Relaxed structures from a DFT study of RhCl(CO) adsorbed on Rh(111) precovered with 7.9 O per nm²

They can include metastable forms and reference structures, such as a clean host or a free molecule. Learned potentials proposed many of the starting structures, and made any amorphous part.

A slab (CClO9Rh65), relaxed in rev-vdW-DF2 with the first 32 atoms held:
76
Lattice="10.7803 0 0 -5.3901 9.336 0 0 0 22.5" pbc="T T F"
Rh 0 1.556 6
Rh 2.695 1.556 6
Rh 5.39 1.556 6
Rh 8.085 1.556 6
Rh -1.347 3.89 6
Rh 1.347 3.89 6
Rh 4.043 3.89 6
Rh 6.738 3.89 6
Rh -2.695 6.224 6
Rh 0 6.224 6
Rh 2.695 6.224 6
Rh 5.39 6.224 6
Rh -4.043 8.558 6
Rh -1.348 8.558 6
Rh 1.348 8.558 6
Rh 4.043 8.558 6
Rh 1.347 0.778 8.2
Rh 4.043 0.778 8.2
Rh 6.738 0.778 8.2
Rh 9.433 0.778 8.2
Rh 0 3.112 8.2
Rh 2.695 3.112 8.2
Rh 5.39 3.112 8.2
Rh 8.085 3.112 8.2
Rh -1.347 5.446 8.2
Rh 1.347 5.446 8.2
Rh 4.043 5.446 8.2
Rh 6.738 5.446 8.2
Rh -2.695 7.78 8.2
Rh 0 7.78 8.2
Rh 2.695 7.78 8.2
Rh 5.39 7.78 8.2
Rh 4.041 2.333 10.342
Rh 9.43 2.331 10.342
Rh -4.041 7.012 10.329
Rh 1.348 6.998 10.335
Rh 2.697 0.004 10.405
Rh 5.401 0.005 10.39
Rh 8.078 0.005 10.394
Rh 10.778 0 10.4
Rh 1.349 2.321 10.382
Rh 6.736 2.324 10.389
Rh 0.002 4.667 10.382
Rh 2.702 4.669 10.38
Rh 5.392 4.672 10.394
Rh 8.081 4.671 10.386
Rh -1.357 7.008 10.37
Rh 4.056 7.005 10.376
Rh -2.732 6.241 12.539
Rh -4.054 8.542 12.54
Rh 4.041 3.948 12.63
Rh 6.733 3.933 12.602
Rh -1.354 3.965 12.643
Rh 1.339 3.984 12.608
Rh -0.039 6.212 12.562
Rh 2.708 6.208 12.564
Rh -1.38 8.518 12.629
Rh 4.055 8.521 12.634
Rh 2.66 1.529 12.684
Rh 5.402 1.536 12.718
Rh 8.065 1.537 12.715
Rh 0.02 1.554 12.679
Rh 5.414 6.244 12.662
Rh 1.34 8.537 12.697
O 0.017 3.194 13.842
O 2.666 3.179 13.829
O 5.398 3.191 13.848
O 8.072 3.195 13.849
O 4.005 0.716 13.876
O 9.472 0.718 13.875
O -0.047 7.658 13.862
O 2.725 7.664 13.863
C 5.299 6.191 14.703
Rh -3.805 7.152 14.651
O 4.561 5.768 15.508
Cl -2.436 7.915 16.183

A slab (CClO9Rh65), relaxed in rev-vdW-DF2 with the first 32 atoms held:
76
Lattice="10.7803 0 0 -5.3901 9.336 0 0 0 22.5" pbc="T T F"
Rh 0 1.556 6
Rh 2.695 1.556 6
Rh 5.39 1.556 6
Rh 8.085 1.556 6
Rh -1.347 3.89 6
Rh 1.347 3.89 6
Rh 4.043 3.89 6
Rh 6.738 3.89 6
Rh -2.695 6.224 6
Rh 0 6.224 6
Rh 2.695 6.224 6
Rh 5.39 6.224 6
Rh -4.043 8.558 6
Rh -1.348 8.558 6
Rh 1.348 8.558 6
Rh 4.043 8.558 6
Rh 1.347 0.778 8.2
Rh 4.043 0.778 8.2
Rh 6.738 0.778 8.2
Rh 9.433 0.778 8.2
Rh 0 3.112 8.2
Rh 2.695 3.112 8.2
Rh 5.39 3.112 8.2
Rh 8.085 3.112 8.2
Rh -1.347 5.446 8.2
Rh 1.347 5.446 8.2
Rh 4.043 5.446 8.2
Rh 6.738 5.446 8.2
Rh -2.695 7.78 8.2
Rh 0 7.78 8.2
Rh 2.695 7.78 8.2
Rh 5.39 7.78 8.2
Rh -4.039 7 10.337
Rh 1.352 6.999 10.335
Rh 0.001 0 10.383
Rh 8.091 0.008 10.409
Rh 1.355 2.337 10.372
Rh 4.042 2.348 10.353
Rh 6.725 2.343 10.357
Rh 9.421 2.325 10.358
Rh -2.674 4.665 10.38
Rh -0.001 4.678 10.366
Rh 2.707 4.666 10.419
Rh 5.392 4.679 10.393
Rh -1.339 7 10.4
Rh 4.046 6.992 10.381
Rh -2.698 9.327 10.376
Rh 0.012 9.334 10.379
Rh 2.696 1.585 12.542
Rh 6.775 3.858 12.542
Rh -0.007 1.552 12.552
Rh 5.406 1.581 12.561
Rh -1.329 3.853 12.588
Rh 4.04 3.904 12.629
Rh -4.066 8.597 12.649
Rh 1.375 8.566 12.641
Rh 4.058 8.623 12.614
Rh 8.047 1.555 12.671
Rh 1.372 3.806 12.66
Rh -2.647 6.168 12.666
Rh 0.001 6.177 12.686
Rh 2.737 6.201 12.674
Rh 5.389 6.205 12.67
Rh -1.352 8.58 12.705
O 4.018 0.908 13.823
O 6.773 5.332 13.845
O -2.725 7.767 13.844
O 2.745 7.824 13.848
O -0.054 3.027 13.867
O 1.393 5.361 13.864
O 0.037 7.777 13.852
O 5.366 7.823 13.859
Rh 6.48 2.506 14.67
C 8.138 1.532 14.778
Cl 4.44 3.676 14.993
O 8.886 1.092 15.563

A slab (CClO9Rh65), relaxed in rev-vdW-DF2 with the first 32 atoms held:
76
Lattice="10.7803 0 0 -5.3901 9.336 0 0 0 22.5" pbc="T T F"
Rh 0 1.556 6
Rh 2.695 1.556 6
Rh 5.39 1.556 6
Rh 8.085 1.556 6
Rh -1.347 3.89 6
Rh 1.347 3.89 6
Rh 4.043 3.89 6
Rh 6.738 3.89 6
Rh -2.695 6.224 6
Rh 0 6.224 6
Rh 2.695 6.224 6
Rh 5.39 6.224 6
Rh -4.043 8.558 6
Rh -1.348 8.558 6
Rh 1.348 8.558 6
Rh 4.043 8.558 6
Rh 1.347 0.778 8.2
Rh 4.043 0.778 8.2
Rh 6.738 0.778 8.2
Rh 9.433 0.778 8.2
Rh 0 3.112 8.2
Rh 2.695 3.112 8.2
Rh 5.39 3.112 8.2
Rh 8.085 3.112 8.2
Rh -1.347 5.446 8.2
Rh 1.347 5.446 8.2
Rh 4.043 5.446 8.2
Rh 6.738 5.446 8.2
Rh -2.695 7.78 8.2
Rh 0 7.78 8.2
Rh 2.695 7.78 8.2
Rh 5.39 7.78 8.2
Rh 0.005 4.664 10.338
Rh 8.098 0.013 10.375
Rh 10.77 0.007 10.377
Rh -1.345 2.33 10.417
Rh 1.362 2.337 10.382
Rh 4.039 2.328 10.389
Rh 6.722 2.345 10.365
Rh -2.684 4.65 10.365
Rh 2.705 4.661 10.421
Rh 5.387 4.67 10.384
Rh -4.031 7.006 10.373
Rh -1.348 6.997 10.394
Rh 1.338 6.997 10.356
Rh 4.041 6.99 10.37
Rh -2.701 9.326 10.359
Rh 0.021 9.326 10.355
Rh -0.026 1.541 12.63
Rh 5.415 1.526 12.554
Rh 2.743 1.56 12.644
Rh 4.034 3.898 12.632
Rh 6.737 3.864 12.558
Rh 5.354 6.205 12.605
Rh -2.686 6.291 12.637
Rh -4.019 8.544 12.633
Rh -1.308 8.533 12.568
Rh 1.357 8.572 12.553
Rh 4.007 8.619 12.622
Rh 8.067 1.594 12.674
Rh -1.356 3.899 12.671
Rh 1.376 3.861 12.684
Rh 2.729 6.246 12.654
Rh 0.011 6.267 12.677
O 4.138 0.694 13.844
O 1.372 0.78 13.843
O 6.729 5.402 13.803
O 5.363 7.777 13.82
O -0.022 3.073 13.872
O -1.367 5.507 13.87
O 1.401 5.454 13.861
O 2.617 7.87 13.863
Rh 6.455 2.482 14.669
C 8.129 1.55 14.793
Cl 4.415 3.643 14.992
O 8.892 1.129 15.572

A slab (CClO9Rh65), relaxed in rev-vdW-DF2 with the first 32 atoms held:
76
Lattice="10.7803 0 0 -5.3901 9.336 0 0 0 22.5" pbc="T T F"
Rh 0 1.556 6
Rh 2.695 1.556 6
Rh 5.39 1.556 6
Rh 8.085 1.556 6
Rh -1.347 3.89 6
Rh 1.347 3.89 6
Rh 4.043 3.89 6
Rh 6.738 3.89 6
Rh -2.695 6.224 6
Rh 0 6.224 6
Rh 2.695 6.224 6
Rh 5.39 6.224 6
Rh -4.043 8.558 6
Rh -1.348 8.558 6
Rh 1.348 8.558 6
Rh 4.043 8.558 6
Rh 1.347 0.778 8.2
Rh 4.043 0.778 8.2
Rh 6.738 0.778 8.2
Rh 9.433 0.778 8.2
Rh 0 3.112 8.2
Rh 2.695 3.112 8.2
Rh 5.39 3.112 8.2
Rh 8.085 3.112 8.2
Rh -1.347 5.446 8.2
Rh 1.347 5.446 8.2
Rh 4.043 5.446 8.2
Rh 6.738 5.446 8.2
Rh -2.695 7.78 8.2
Rh 0 7.78 8.2
Rh 2.695 7.78 8.2
Rh 5.39 7.78 8.2
Rh 6.735 2.352 10.344
Rh 8.09 0.005 10.399
Rh 10.772 0.009 10.377
Rh 1.353 2.349 10.358
Rh 4.04 2.338 10.368
Rh 9.436 2.326 10.417
Rh -2.682 4.649 10.37
Rh 0.002 4.676 10.363
Rh 2.7 4.67 10.41
Rh 5.387 4.672 10.377
Rh -4.032 7.004 10.378
Rh -1.355 6.987 10.387
Rh 1.341 6.996 10.363
Rh 4.043 6.994 10.375
Rh -2.688 9.327 10.366
Rh 0.018 9.332 10.357
Rh 5.375 1.555 12.467
Rh -1.347 8.576 12.538
Rh 0.014 1.518 12.646
Rh 2.762 1.546 12.554
Rh 4.017 3.85 12.602
Rh 6.729 3.85 12.575
Rh 5.361 6.184 12.608
Rh -3.95 8.553 12.63
Rh 1.33 8.608 12.644
Rh 4.03 8.611 12.61
Rh 8.055 1.574 12.682
Rh -1.364 3.856 12.663
Rh 1.367 3.861 12.659
Rh -2.724 6.24 12.651
Rh 2.747 6.226 12.669
Rh 0.02 6.249 12.903
O 6.681 5.36 13.836
O 5.41 7.79 13.794
O 1.499 0.798 13.85
O -0.009 3.056 13.866
O -1.453 5.407 13.899
O 1.499 5.368 13.914
O 2.708 7.843 13.859
O -0.097 7.985 13.907
Rh 6.356 2.353 14.633
C 8.092 1.521 14.778
Cl 4.307 3.447 14.974
O 8.861 1.159 15.582

A slab (CClO9Rh65), relaxed in rev-vdW-DF2 with the first 32 atoms held:
76
Lattice="10.7803 0 0 -5.3901 9.336 0 0 0 22.5" pbc="T T F"
Rh 0 1.556 6
Rh 2.695 1.556 6
Rh 5.39 1.556 6
Rh 8.085 1.556 6
Rh -1.347 3.89 6
Rh 1.347 3.89 6
Rh 4.043 3.89 6
Rh 6.738 3.89 6
Rh -2.695 6.224 6
Rh 0 6.224 6
Rh 2.695 6.224 6
Rh 5.39 6.224 6
Rh -4.043 8.558 6
Rh -1.348 8.558 6
Rh 1.348 8.558 6
Rh 4.043 8.558 6
Rh 1.347 0.778 8.2
Rh 4.043 0.778 8.2
Rh 6.738 0.778 8.2
Rh 9.433 0.778 8.2
Rh 0 3.112 8.2
Rh 2.695 3.112 8.2
Rh 5.39 3.112 8.2
Rh 8.085 3.112 8.2
Rh -1.347 5.446 8.2
Rh 1.347 5.446 8.2
Rh 4.043 5.446 8.2
Rh 6.738 5.446 8.2
Rh -2.695 7.78 8.2
Rh 0 7.78 8.2
Rh 2.695 7.78 8.2
Rh 5.39 7.78 8.2
Rh 9.43 2.332 10.345
Rh -4.042 7.003 10.326
Rh 1.352 7 10.35
Rh 5.402 0.008 10.395
Rh 8.078 0.007 10.394
Rh 1.351 2.332 10.387
Rh 4.042 2.341 10.355
Rh 6.739 2.323 10.392
Rh 0.001 4.666 10.39
Rh 2.704 4.67 10.357
Rh 5.398 4.671 10.39
Rh 8.084 4.657 10.402
Rh -1.354 7.002 10.361
Rh 4.052 7.002 10.39
Rh -2.698 9.327 10.368
Rh 5.383 9.334 10.397
Rh -2.722 6.228 12.54
Rh -4.059 8.539 12.531
Rh 2.67 1.501 12.558
Rh 1.388 3.913 12.597
Rh 4.018 3.938 12.622
Rh 6.711 3.921 12.623
Rh -0.058 6.232 12.55
Rh 2.718 6.193 12.63
Rh -1.386 8.534 12.646
Rh 4.046 8.529 12.626
Rh 0.052 1.561 12.671
Rh 5.375 1.55 12.712
Rh 8.069 1.552 12.716
Rh -1.32 3.951 12.673
Rh 5.447 6.26 12.684
Rh 1.331 8.553 12.704
O 9.5 0.731 13.863
O 3.921 0.781 13.868
O 0.077 3.162 13.869
O 5.353 3.18 13.871
O 8.076 3.202 13.859
O 2.658 4.658 13.915
O -0.057 7.674 13.866
O 2.727 7.727 13.876
Rh -3.744 7.191 14.646
C 5.373 6.211 14.731
O 4.673 5.794 15.571
Cl -2.419 7.961 16.215

A slab (O8Rh64), relaxed in rev-vdW-DF2 with the first 32 atoms held:
72
Lattice="10.7803 0 0 -5.3901 9.336 0 0 0 22.5" pbc="T T F"
Rh 0 1.556 6
Rh 2.695 1.556 6
Rh 5.39 1.556 6
Rh 8.085 1.556 6
Rh -1.347 3.89 6
Rh 1.347 3.89 6
Rh 4.043 3.89 6
Rh 6.738 3.89 6
Rh -2.695 6.224 6
Rh 0 6.224 6
Rh 2.695 6.224 6
Rh 5.39 6.224 6
Rh -4.043 8.558 6
Rh -1.348 8.558 6
Rh 1.348 8.558 6
Rh 4.043 8.558 6
Rh 1.347 0.778 8.2
Rh 4.043 0.778 8.2
Rh 6.738 0.778 8.2
Rh 9.433 0.778 8.2
Rh 0 3.112 8.2
Rh 2.695 3.112 8.2
Rh 5.39 3.112 8.2
Rh 8.085 3.112 8.2
Rh -1.347 5.446 8.2
Rh 1.347 5.446 8.2
Rh 4.043 5.446 8.2
Rh 6.738 5.446 8.2
Rh -2.695 7.78 8.2
Rh 0 7.78 8.2
Rh 2.695 7.78 8.2
Rh 5.39 7.78 8.2
Rh 4.041 2.349 10.332
Rh 9.43 2.334 10.339
Rh -4.04 7 10.345
Rh 1.343 7.002 10.344
Rh 1.354 2.338 10.371
Rh 6.736 2.334 10.361
Rh -2.677 4.674 10.38
Rh -0.007 4.684 10.375
Rh 2.686 4.677 10.395
Rh 5.387 4.681 10.371
Rh -1.347 7.004 10.418
Rh 4.046 6.991 10.381
Rh -5.386 9.334 10.383
Rh -2.699 9.33 10.385
Rh 0.004 9.328 10.375
Rh 2.698 9.325 10.383
Rh 8.02 1.574 12.506
Rh 4.031 3.911 12.53
Rh -0.014 1.554 12.552
Rh 2.714 1.604 12.558
Rh 5.412 1.643 12.573
Rh -1.36 3.844 12.602
Rh 6.744 3.831 12.559
Rh -4.067 8.599 12.648
Rh 4.054 8.634 12.615
Rh 1.363 3.81 12.661
Rh -2.673 6.143 12.696
Rh -0.019 6.19 12.697
Rh 2.725 6.211 12.672
Rh 5.374 6.174 12.688
Rh -1.344 8.616 12.727
Rh 1.361 8.609 12.659
O -2.735 7.773 13.846
O 2.737 7.846 13.846
O 4.064 0.988 13.853
O -0.075 3.022 13.865
O 6.733 5.265 13.879
O 1.386 5.367 13.859
O 0.037 7.794 13.865
O 5.362 7.817 13.851
